Trigonal Pt3AgSi6 from first principles

This crystal was built from Pt3AuSi6 (R-3m; itself a constructed crystal) by replacing Au by Ag.

Method
r2SCAN: meta-GGA DFT (VASP), gave the structure
PBEsol: plane-wave DFT (VASP), relaxed for itself
MACE-MPA-0: machine-learned potential, relaxed for itself

Computing times, on virtual CPUs of a shared Intel Xeon server
Method | k-points | One run
r2SCAN (VASP) | 9×9×9 | 3 min on 12 CPUs
PBEsol (VASP) | 9×9×9 | 3.4 min on 2 CPUs
HSE06 (VASP) | 8×8×8 | 65 min on 16 CPUs
MACE-MPA-0 | n/a | under 1 s on 1 CPU
One run is the wall time to compute the 10-atom cell from scratch, at fixed geometry with those k-points, plus any analysis of its bands, orbitals and charges, which differs between methods. HSE06 (VASP) takes its exact exchange from every second k-point along each axis.

A machine-learned potential finds that this structure, once disturbed, distorts and gains at least 9 meV per atom. The density of states is a broadened average over interpolated bands, and can be 20% or more from the value at the Fermi level itself.

Structure
The crystal is trigonal (R-3m). Its primitive cell in JSON:
{"lattice_angstrom": [[-3.9967, 0.0, 0.0], [1.9983, -3.4612, 0.0], [1.9983, 1.1537, 12.0096]], "species": ["Si", "Si", "Si", "Si", "Si", "Si", "Pt", "Pt", "Pt", "Ag"], "fractional": [[0.1402, 0.0701, 0.2102], [0.8598, 0.9299, 0.7898], [0.426, 0.213, 0.639], [0.574, 0.787, 0.361], [0.7157, 0.3578, 0.0735], [0.2843, 0.6422, 0.9265], [0.0, 0.0, 0.0], [0.8497, 0.4249, 0.2746], [0.1503, 0.5751, 0.7254], [0.0, 0.5, 0.5]]}

Properties
Formation energy (eV/atom): r2SCAN gives −0.349, PBEsol gives −0.418, MACE-MPA-0 gives −0.310
Volume per atom (Å³): r2SCAN gives 16.61, PBEsol gives 16.41, MACE-MPA-0 gives 16.83
Bulk modulus (GPa): MACE-MPA-0 gives 113
Density of states at E_F (states/eV per atom): r2SCAN gives 0.18, PBEsol gives 0.19

It has no band gap in r2SCAN. It has none in HSE06 either.

Stability
At 0 K, MACE-MPA-0 finds it unstable, with imaginary vibration at the zone centre (down to 29i cm⁻¹).